Relaxed structures: GaTe

In GaTe, one Ga atom in 27 was replaced by Fe or Pb. All runs used one cell of 54 atoms, in which the atoms and the lattice relaxed.

Fe substituting for Ga in GaTe (Fm-3m), 1 in 27, relaxed in r2SCAN:
{"group": "Fm-3m", "cell": {"a": 17.561}, "sites": [["Fe", "4a", 0, 0, 0], ["Ga", "24e", 0, 0, 0.3326], ["Ga", "32f", 0.1662, 0.1662, 0.3338], ["Ga", "48h", 0, 0.166, 0.166], ["Te", "4b", 0, 0, 0.5], ["Te", "24e", 0, 0, 0.149], ["Te", "32f", 0.1663, 0.1663, 0.1663], ["Te", "48i", 0, 0.1691, 0.3309]]}

Fe substituting for Ga in GaTe (Fm-3m), 1 in 27, relaxed in PBEsol:
{"group": "Fm-3m", "cell": {"a": 17.371}, "sites": [["Fe", "4a", 0, 0, 0], ["Ga", "24e", 0, 0, 0.3304], ["Ga", "32f", 0.1663, 0.1663, 0.3337], ["Ga", "48h", 0, 0.1661, 0.1661], ["Te", "4b", 0, 0, 0.5], ["Te", "24e", 0, 0, 0.1485], ["Te", "32f", 0.1666, 0.1666, 0.1666], ["Te", "48i", 0, 0.1686, 0.3314]]}

Fe substituting for Ga in GaTe (Fm-3m), 1 in 27, relaxed in HSE06:
{"group": "Fm-3m", "cell": {"a": 17.542}, "sites": [["Fe", "4a", 0, 0, 0], ["Ga", "24e", 0, 0, 0.3334], ["Ga", "32f", 0.166, 0.166, 0.334], ["Ga", "48h", 0, 0.1657, 0.1657], ["Te", "4b", 0, 0, 0.5], ["Te", "24e", 0, 0, 0.1492], ["Te", "32f", 0.1656, 0.1656, 0.1656], ["Te", "48i", 0, 0.17, 0.33]]}

Pb substituting for Ga in GaTe (Fm-3m), 1 in 27, relaxed in r2SCAN:
{"group": "Fm-3m", "cell": {"a": 17.687}, "sites": [["Ga", "24e", 0, 0, 0.336], ["Ga", "32f", 0.1668, 0.1668, 0.3332], ["Ga", "48h", 0, 0.1675, 0.1675], ["Pb", "4a", 0, 0, 0], ["Te", "4b", 0, 0, 0.5], ["Te", "24e", 0, 0, 0.1754], ["Te", "32f", 0.1668, 0.1668, 0.1668], ["Te", "48i", 0, 0.1657, 0.3343]]}

Pb substituting for Ga in GaTe (Fm-3m), 1 in 27, relaxed in PBEsol:
{"group": "Fm-3m", "cell": {"a": 17.501}, "sites": [["Ga", "24e", 0, 0, 0.3364], ["Ga", "32f", 0.1668, 0.1668, 0.3332], ["Ga", "48h", 0, 0.1673, 0.1673], ["Pb", "4a", 0, 0, 0], ["Te", "4b", 0, 0, 0.5], ["Te", "24e", 0, 0, 0.1756], ["Te", "32f", 0.1668, 0.1668, 0.1668], ["Te", "48i", 0, 0.166, 0.334]]}

Pb substituting for Ga in GaTe (Fm-3m), 1 in 27, relaxed in HISS:
{"group": "Fm-3m", "cell": {"a": 17.6}, "sites": [["Ga", "24e", 0, 0, 0.3358], ["Ga", "32f", 0.1669, 0.1669, 0.3331], ["Ga", "48h", 0, 0.1675, 0.1675], ["Pb", "4a", 0, 0, 0], ["Te", "4b", 0, 0, 0.5], ["Te", "24e", 0, 0, 0.1757], ["Te", "32f", 0.167, 0.167, 0.167], ["Te", "48i", 0, 0.1648, 0.3352]]}

Pb substituting for Ga in GaTe (Fm-3m), 1 in 27, relaxed in HSE06:
{"group": "Fm-3m", "cell": {"a": 17.657}, "sites": [["Ga", "24e", 0, 0, 0.3361], ["Ga", "32f", 0.1668, 0.1668, 0.3332], ["Ga", "48h", 0, 0.1674, 0.1674], ["Pb", "4a", 0, 0, 0], ["Te", "4b", 0, 0, 0.5], ["Te", "24e", 0, 0, 0.1756], ["Te", "32f", 0.1668, 0.1668, 0.1668], ["Te", "48i", 0, 0.1653, 0.3347]]}
